Relaxed point defects in TiTaC2 (R-3m)

Each is one defect in a periodic cell, named by the atoms that it adds and removes. Nearby atoms may have rearranged, and its site needn't be the most stable one. Unless it was free, the lattice is the bulk crystal's, which may come from another functional.

Se in place of one C atom (C29SeTa15Ti15), relaxed in r2SCAN:
60
Lattice="4.6713 -6.293 -5.0697 3.1142 -7.192 5.0697 -7.7855 -0.899 -5.0697" pbc="T T T"
Ta -1.412 -8.168 -7.734
Ta -3.106 -5.234 -7.74
C -1.565 -9.89 -6.331
C 0.001 -7.184 -6.338
C -4.66 -4.493 -6.316
Se -3.111 -7.193 -6.221
Ti 0 -8.99 -5.065
Ti 1.573 -6.287 -5.108
Ti -3.111 -3.591 -5.062
Ti -1.375 -6.176 -4.95
C -0.011 -10.746 -3.857
C 1.517 -8.102 -3.858
C -4.63 -2.72 -3.854
C 1.557 -13.485 -3.829
C 3.107 -10.786 -3.825
C -1.56 -8.089 -3.814
C 4.669 -8.085 -3.822
C -3.106 -5.394 -3.815
C 0.038 -5.376 -3.785
C 3.12 -5.397 -3.822
C -1.548 -2.702 -3.818
Ta 2.98 -7.278 -2.672
Ta 3.122 -12.588 -2.544
Ta -1.568 -9.872 -2.503
Ta 1.564 -9.892 -2.531
Ta 4.669 -9.896 -2.538
Ta -3.119 -7.192 -2.539
Ta -0.019 -7.189 -2.497
Ta -4.652 -4.506 -2.511
Ta -1.556 -4.479 -2.505
Ta 1.556 -4.495 -2.525
Ta -3.088 -1.796 -2.538
C 1.568 -11.687 -1.262
C -3.116 -8.99 -1.253
C -0.001 -8.989 -1.255
C -4.673 -6.292 -1.254
C -3.113 -3.597 -1.255
C -1.558 -0.898 -1.251
C 4.671 -11.688 -1.247
C 3.103 -8.99 -1.249
C -1.56 -6.293 -1.246
C 1.559 -6.305 -1.244
C -0.002 -3.592 -1.238
Ti 3.109 -10.786 -0.002
Ti 6.228 -10.804 -0.03
Ti -1.537 -8.077 -0.009
Ti 1.551 -8.088 0.003
Ti -3.085 -5.389 -0.022
Ti -0.025 -5.394 0.009
Ti -1.556 -2.719 -0.032
Ti 1.536 -2.696 -0.021
Ti 4.658 -8.308 0.115
Ti 2.924 -5.294 0.111
C 0.003 -7.194 1.247
C 4.675 -9.931 1.285
C 3.11 -7.197 1.26
C 1.518 -4.473 1.279
Ta 1.543 -6.302 2.54
Ta 3.09 -8.992 2.552
Ti 3.114 -7.191 5.057
